Relaxed structures: P3m1 CuScS2(11-20) on Fm-3m PbS(110)

2 cells of CuScS2(11-20) on 3 of PbS(110), with [0001] along [001]; the film is strained by −0.6% and −2.3% in the plane and +1.3% along its normal. The learned potential PET-MAD placed the film on the substrate, for up to three pairs of terminations. DFT then relaxed up to 6 Å on each side of the interface, with the rest of the substrate held and the rest of the film rigid, and the same atoms of each slab alone.

The interface (24 Cu, 33 Pb, 81 S and 24 Sc atoms), relaxed in r2SCAN+rVV10:
162
Lattice="0 5.9444 0 -12.6099 0 0 0 0 57.6" pbc="T T F"
Pb -12.608 0.223 6.66
Pb -8.405 0.223 6.66
Pb -4.202 0.223 6.66
S -8.409 2.885 6.734
S -4.206 2.885 6.734
S -0.003 2.885 6.734
S -10.508 0.034 8.509
S -6.305 0.034 8.509
S -2.101 0.034 8.509
Pb -10.51 3.016 8.577
Pb -6.307 3.016 8.577
Pb -2.104 3.016 8.577
Pb -8.408 0.081 10.88
Pb -4.205 0.081 10.88
Pb -0.002 0.081 10.88
S -12.608 2.871 10.908
S -8.404 2.871 10.908
S -4.201 2.871 10.908
S -10.508 0 12.903
S -6.305 0 12.903
S -2.102 0 12.903
Pb -10.508 2.972 12.903
Pb -6.305 2.972 12.903
Pb -2.102 2.972 12.903
Pb -8.407 0 15.004
Pb -4.203 0 15.004
Pb 0 0 15.004
S -8.407 2.972 15.004
S -4.203 2.972 15.004
S 0 2.972 15.004
S -10.508 0 17.106
S -6.305 0 17.106
S -2.102 0 17.106
Pb -10.508 2.972 17.106
Pb -6.305 2.972 17.106
Pb -2.102 2.972 17.106
Pb -8.407 0 19.208
Pb -4.203 0 19.208
Pb 0 0 19.208
S -8.407 2.972 19.208
S -4.203 2.972 19.208
S 0 2.972 19.208
S -10.508 0 21.309
S -6.305 0 21.309
S -2.102 0 21.309
Pb -10.508 2.972 21.309
Pb -6.305 2.972 21.309
Pb -2.102 2.972 21.309
S -8.331 3.019 23.321
S -4.122 3.007 23.323
Pb -8.401 5.929 23.419
Pb -4.266 5.923 23.356
Pb -0.035 5.928 23.39
S -0.193 2.894 23.5
S -6.405 5.939 25.38
Pb -10.436 2.846 25.557
Pb -2.064 2.957 25.573
Pb -6.328 3.094 25.573
S -1.945 5.779 25.68
S -10.553 5.767 25.753
S -8.364 2.814 27.255
Pb -4.247 0.434 27.366
S -12.451 2.831 27.534
Pb -8.479 0.078 27.679
Pb -12.592 5.661 27.696
S -4.772 3.852 28.105
S -10.22 1.16 29.835
S -3.94 1.107 30.056
Sc -12.294 2.593 30.129
S -7.991 4.044 30.146
S -1.697 4.024 30.063
Cu -3.812 4.806 30.052
Sc -5.873 2.744 30.171
Cu -9.785 5.178 30.76
Sc -9.072 2.464 31.812
Sc -2.758 2.493 31.849
S -0.648 1.12 31.867
S -6.942 1.166 31.854
S -11.207 3.982 31.944
Cu -0.741 4.829 31.921
S -4.843 4.066 31.978
Cu -7.004 4.88 31.986
S -10.1 1.107 33.771
S -3.791 1.127 33.781
Sc -12.229 2.426 33.834
Sc -5.931 2.439 33.818
S -8.027 3.968 33.831
S -1.707 3.977 33.819
Cu -10.143 4.819 33.821
Cu -3.813 4.843 33.864
S -6.966 1.087 35.687
S -0.662 1.087 35.687
Sc -9.079 2.426 35.687
Sc -2.774 2.426 35.687
S -11.167 3.973 35.686
S -4.862 3.973 35.686
Cu -6.999 4.794 35.686
Cu -0.694 4.794 35.686
S -10.119 1.087 37.572
S -3.814 1.087 37.572
Sc -12.232 2.426 37.573
Sc -5.927 2.426 37.573
S -8.014 3.973 37.572
S -1.709 3.973 37.572
Cu -10.152 4.794 37.572
Cu -3.847 4.794 37.572
S -6.966 1.087 39.459
S -0.662 1.087 39.459
Sc -9.079 2.426 39.459
Sc -2.774 2.426 39.459
S -11.167 3.973 39.458
S -4.862 3.973 39.458
Cu -6.999 4.794 39.458
Cu -0.694 4.794 39.458
S -10.119 1.087 41.345
S -3.814 1.087 41.345
Sc -12.232 2.426 41.345
Sc -5.927 2.426 41.345
S -8.014 3.973 41.344
S -1.709 3.973 41.344
Cu -10.152 4.794 41.344
Cu -3.847 4.794 41.344
S -6.966 1.087 43.231
S -0.662 1.087 43.231
Sc -9.079 2.426 43.231
Sc -2.774 2.426 43.231
S -11.167 3.973 43.23
S -4.862 3.973 43.23
Cu -6.999 4.794 43.23
Cu -0.694 4.794 43.23
S -10.119 1.087 45.117
S -3.814 1.087 45.117
Sc -12.232 2.426 45.117
Sc -5.927 2.426 45.117
S -8.014 3.973 45.116
S -1.709 3.973 45.116
Cu -10.152 4.794 45.117
Cu -3.847 4.794 45.117
Sc -9.077 2.437 46.937
Sc -2.772 2.437 46.937
S -6.952 1.111 47.017
S -0.647 1.111 47.017
S -11.172 3.951 46.99
S -4.867 3.951 46.99
Cu -6.983 4.823 46.975
Cu -0.678 4.823 46.975
S -10.153 1.036 48.789
S -3.848 1.036 48.789
S -8.005 4.01 48.881
S -1.7 4.01 48.881
Cu -10.224 4.744 48.95
Cu -3.919 4.744 48.95
Sc -12.269 2.391 49.061
Sc -5.964 2.391 49.061
Cu -6.522 5.099 50.228
Cu -0.217 5.099 50.228
Sc -9.101 2.427 50.456
Sc -2.797 2.427 50.456
S -7.101 1.152 50.936
S -0.796 1.152 50.936
S -11.088 3.841 50.854
S -4.783 3.841 50.854

The strained slab of P3m1 CuScS2(11-20) alone (24 Cu, 48 S and 24 Sc atoms), relaxed in r2SCAN+rVV10:
96
Lattice="0 5.9444 0 -12.6099 0 0 0 0 34.56" pbc="T T F"
S -10.245 1.151 6.762
S -3.941 1.151 6.762
S -7.932 3.842 6.827
S -1.627 3.841 6.826
Sc -12.246 2.442 7.226
Sc -5.941 2.442 7.226
Cu -9.661 5.087 7.446
Cu -3.354 5.088 7.446
Sc -9.108 2.395 8.641
Sc -2.803 2.394 8.64
Cu -7.059 4.749 8.717
Cu -0.755 4.749 8.716
S -11.15 4.013 8.802
S -4.845 4.013 8.802
S -6.982 1.038 8.888
S -0.677 1.038 8.888
S -10.097 1.105 10.668
S -3.792 1.105 10.668
Sc -12.219 2.443 10.749
Sc -5.913 2.443 10.749
S -8.008 3.957 10.683
S -1.703 3.957 10.684
Cu -10.128 4.816 10.709
Cu -3.823 4.816 10.709
S -6.959 1.086 12.565
S -0.654 1.086 12.565
Sc -9.072 2.426 12.565
Sc -2.767 2.426 12.565
S -11.159 3.973 12.563
S -4.854 3.973 12.563
Cu -6.992 4.794 12.564
Cu -0.687 4.794 12.564
S -8.007 3.973 14.45
S -1.702 3.973 14.45
S -10.112 1.086 14.45
S -3.807 1.086 14.45
Sc -12.225 2.426 14.451
Sc -5.92 2.426 14.451
Cu -10.145 4.794 14.45
Cu -3.84 4.794 14.45
S -6.959 1.086 16.337
S -0.654 1.086 16.337
Sc -9.072 2.426 16.337
Sc -2.767 2.426 16.337
S -11.159 3.973 16.336
S -4.854 3.973 16.336
Cu -6.992 4.794 16.336
Cu -0.687 4.794 16.336
S -10.112 1.086 18.223
S -3.807 1.086 18.223
Sc -12.225 2.426 18.223
Sc -5.92 2.426 18.223
S -8.007 3.973 18.222
S -1.702 3.973 18.222
Cu -10.145 4.794 18.222
Cu -3.84 4.794 18.222
S -6.959 1.086 20.109
S -0.654 1.086 20.109
Sc -9.072 2.426 20.109
Sc -2.767 2.426 20.109
S -11.159 3.973 20.108
S -4.854 3.973 20.108
Cu -6.992 4.794 20.108
Cu -0.687 4.794 20.108
S -10.112 1.086 21.995
S -3.807 1.086 21.995
Sc -12.225 2.426 21.995
Sc -5.92 2.426 21.995
S -8.007 3.973 21.994
S -1.702 3.973 21.994
Cu -10.145 4.794 21.994
Cu -3.84 4.794 21.994
Sc -9.07 2.437 23.815
Sc -2.765 2.437 23.815
S -6.944 1.111 23.895
S -0.64 1.111 23.895
S -11.164 3.951 23.868
S -4.859 3.951 23.868
Cu -6.975 4.823 23.853
Cu -0.67 4.823 23.853
S -10.146 1.036 25.667
S -3.841 1.036 25.667
S -7.998 4.01 25.759
S -1.693 4.01 25.759
Cu -10.217 4.744 25.828
Cu -3.912 4.744 25.828
Sc -12.262 2.39 25.939
Sc -5.957 2.39 25.939
Cu -6.515 5.099 27.106
Cu -0.21 5.099 27.106
Sc -9.094 2.426 27.334
Sc -2.789 2.426 27.334
S -11.08 3.841 27.732
S -4.776 3.841 27.732
S -7.093 1.152 27.814
S -0.788 1.152 27.814
